Relaxed surfaces of Bi2S2Se (R3m)

Miller indices refer to the conventional cell with roughly a = 4.0 Å, c = 28.5 Å. A slab's termination, or an adsorbate's site, needn't be the most stable one. Unless it was free, the lattice is the bulk crystal's, which may come from another functional.

A (0001) slab (4 Bi, 4 S and 2 Se atoms), relaxed in r2SCAN+D4 with the first 4 atoms held:
10
Lattice="4.0595 0 0 -2.0298 3.5157 0 0 0 30.7145" pbc="T T F"
Bi 0 0 12.331
Se 2.03 1.172 13.92
S 0 2.344 16.794
Bi 0 0 18.204
S 0 0 7.234
Bi 2.03 1.172 8.638
S 0 2.344 10.488
S 2.03 1.172 20.05
Bi 0 2.344 21.894
Se 0 0 23.486

A (11-20) slab (12 Bi, 12 S and 6 Se atoms), relaxed in r2SCAN+D4:
30
Lattice="7.0313 0 0 2.3438 9.5641 0 0 0 24.6089" pbc="T T F"
Se 2.208 3.258 7.035
Bi 4.48 1.852 7.165
S 7.124 6.37 7.223
Bi 4.942 7.676 7.233
S 2.346 9.53 7.306
S 3.551 0.018 8.83
Bi 1.005 1.81 8.983
Se 5.691 3.362 9.047
Bi 8.409 7.759 8.996
S 3.715 6.381 9.067
Se 2.26 3.452 11.347
S 7.008 0.044 11.353
Bi 4.584 1.904 11.404
Bi 4.777 7.771 11.431
S 7.039 6.356 11.454
Bi 1.068 1.904 13.205
S 3.524 6.356 13.155
Bi 8.293 7.771 13.178
S 3.492 0.044 13.256
Se 5.775 3.452 13.262
S 7.231 6.381 15.542
Bi 4.52 1.81 15.626
Se 2.175 3.362 15.562
Bi 4.893 7.759 15.613
S 0.035 0.018 15.779
S 5.861 9.53 17.302
Bi 0.965 1.852 17.444
S 3.608 6.37 17.386
Bi 8.457 7.676 17.375
Se 5.724 3.258 17.574

A (0 1 -1 11) slab (12 Bi, 12 S and 6 Se atoms), relaxed in r2SCAN+D4 with the first 12 atoms held:
30
Lattice="4.0595 0 0 2.0298 16.0513 0 0 0 27.514" pbc="T T F"
S 2.03 14.167 11.42
Se 2.03 8.691 11.905
Bi 4.06 15.949 11.854
S 4.06 1.93 12.627
Bi 2.03 3.979 13.422
S 4.06 11.344 13.514
Bi 2.03 13.125 13.949
Se 4.06 5.867 14
S 4.06 15.158 14.722
Bi 4.06 1.156 15.516
S 2.03 8.521 15.609
Se 2.03 3.044 16.094
S 4.06 3.695 7.307
Bi 2.03 5.563 7.884
S 4.06 7.424 8.511
S 2.03 0.806 9.28
Bi 2.03 9.856 9.35
Bi 4.06 2.587 9.657
Se 4.06 11.578 9.81
S 2.03 4.735 10.382
Bi 4.06 6.847 11.245
Bi 4.06 10.259 16.114
S 2.03 12.322 17.012
S 4.06 5.746 17.519
Bi 4.06 14.503 17.722
Bi 2.03 7.301 17.991
Se 4.06 0.331 18.247
S 4.06 9.619 18.835
Bi 2.03 11.474 19.497
Se 4.06 13.436 20.235

A (01-18) slab (12 Bi, 12 S and 6 Se atoms), relaxed in r2SCAN+D4 with the first 10 atoms held:
30
Lattice="4.0595 0 0 0 13.3927 0 0 0 28.3491" pbc="T T F"
S 0 12.981 12.251
Bi 2.03 1.415 12.401
S 0 3.544 12.847
Bi 2.03 5.692 13.312
Se 0 7.647 13.587
S 2.03 10.52 14.762
Bi 0 12.347 14.912
S 2.03 1.083 15.358
Bi 0 3.231 15.822
Se 2.03 5.186 16.098
S 0 4.445 7.314
Bi 2.03 6.366 7.577
S 0 8.324 7.898
Bi 2.03 10.874 8.206
Se 0 12.645 8.421
S 2.03 1.948 9.72
Bi 0 3.754 9.831
S 2.03 6.001 10.171
Bi 0 8.24 10.654
Se 2.03 10.187 10.904
S 0 7.941 17.369
Bi 2.03 9.76 17.534
S 0 11.936 18.059
Bi 2.03 0.851 18.391
Se 0 2.771 18.646
S 2.03 5.537 19.645
Bi 0 7.148 19.898
S 2.03 9.586 20.285
Bi 0 11.545 20.644
Se 2.03 0.193 21.054
